Relaxed surfaces of TiAs (P63/mmc)

Miller indices refer to the conventional cell with roughly a = 3.6 Å, c = 12.0 Å. A slab's termination, or an adsorbate's site, needn't be the most stable one. Unless it was free, the lattice is the bulk crystal's, which may come from another functional.

A (10-10) slab (12 As and 12 Ti atoms), relaxed in RPBE:
24
Lattice="3.6818 0 0 0 12.1709 0 0 0 25.3285" pbc="T T F"
As 1.841 3.043 7.468
Ti 0 1.572 8.648
Ti 0 4.514 8.648
As 1.841 6.187 9.335
As 1.841 12.069 9.335
Ti 0 7.415 10.632
Ti 0 10.841 10.632
As 0 3.043 10.702
As 1.841 9.128 11.505
Ti 1.841 1.409 11.646
Ti 1.841 4.676 11.646
As 0 0 12.664
As 0 6.085 12.664
Ti 1.841 7.495 13.682
Ti 1.841 10.761 13.682
As 1.841 3.043 13.824
As 0 9.128 14.626
Ti 0 1.33 14.696
Ti 0 4.755 14.696
As 1.841 0.102 15.993
As 1.841 5.983 15.993
Ti 0 7.657 16.681
Ti 0 10.599 16.681
As 1.841 9.128 17.86

A (10-10) slab with O added as an adsorbate (24 As, 1 O and 24 Ti atoms), relaxed in RPBE with the first 32 atoms held:
49
Lattice="7.3637 0 0 0 12.1709 0 0 0 25.3285" pbc="T T F"
As 1.841 3.043 6.218
As 5.523 3.043 6.218
Ti 0 1.572 7.398
Ti 3.682 1.572 7.398
Ti 0 4.514 7.398
Ti 3.682 4.514 7.398
As 1.841 6.187 8.085
As 5.523 6.187 8.085
As 1.841 12.069 8.085
As 5.523 12.069 8.085
Ti 0 7.415 9.382
Ti 3.682 7.415 9.382
Ti 0 10.841 9.382
Ti 3.682 10.841 9.382
As 0 3.043 9.452
As 3.682 3.043 9.452
As 1.841 9.128 10.255
As 5.523 9.128 10.255
Ti 1.841 1.409 10.396
Ti 5.523 1.409 10.396
Ti 1.841 4.676 10.396
Ti 5.523 4.676 10.396
As 0 0 11.414
As 3.682 0 11.414
As 0 6.085 11.414
As 3.682 6.085 11.414
Ti 1.841 7.495 12.432
Ti 5.523 7.495 12.432
Ti 1.841 10.761 12.432
Ti 5.523 10.761 12.432
As 1.841 3.043 12.574
As 5.523 3.043 12.574
Ti 3.682 1.339 13.45
Ti 3.682 4.746 13.45
As 0 9.128 13.387
As 3.682 9.128 13.368
Ti 0 1.591 13.818
Ti 0 4.492 13.82
As 1.864 0.072 14.749
As 5.5 0.071 14.749
As 1.864 6.014 14.749
As 5.5 6.013 14.749
O 0 3.042 14.972
Ti -0.001 7.652 15.447
Ti 3.682 7.686 15.44
Ti 0.001 10.604 15.447
Ti 3.681 10.57 15.44
As 1.831 9.128 16.643
As 5.533 9.128 16.643

A (10-10) slab (24 As and 24 Ti atoms), relaxed in RPBE with the first 32 atoms held:
48
Lattice="7.3637 0 0 0 12.1709 0 0 0 25.3285" pbc="T T F"
As 1.841 3.043 6.218
As 5.523 3.043 6.218
Ti 0 1.572 7.398
Ti 3.682 1.572 7.398
Ti 0 4.514 7.398
Ti 3.682 4.514 7.398
As 1.841 6.187 8.085
As 5.523 6.187 8.085
As 1.841 12.069 8.085
As 5.523 12.069 8.085
Ti 0 7.415 9.382
Ti 3.682 7.415 9.382
Ti 0 10.841 9.382
Ti 3.682 10.841 9.382
As 0 3.043 9.452
As 3.682 3.043 9.452
As 1.841 9.128 10.255
As 5.523 9.128 10.255
Ti 1.841 1.409 10.396
Ti 5.523 1.409 10.396
Ti 1.841 4.676 10.396
Ti 5.523 4.676 10.396
As 0 0 11.414
As 3.682 0 11.414
As 0 6.085 11.414
As 3.682 6.085 11.414
Ti 1.841 7.495 12.432
Ti 5.523 7.495 12.432
Ti 1.841 10.761 12.432
Ti 5.523 10.761 12.432
As 1.841 3.043 12.574
As 5.523 3.043 12.574
Ti 0 1.33 13.442
Ti 3.682 1.331 13.445
Ti 0 4.754 13.444
Ti 3.682 4.754 13.445
As 0 9.128 13.374
As 3.682 9.128 13.376
As 1.841 0.102 14.743
As 5.523 0.101 14.743
As 1.841 5.984 14.743
As 5.523 5.984 14.743
Ti -0.001 7.657 15.429
Ti 3.682 7.653 15.432
Ti 0.001 10.599 15.429
Ti 3.681 10.603 15.433
As 1.84 9.128 16.612
As 5.524 9.128 16.612
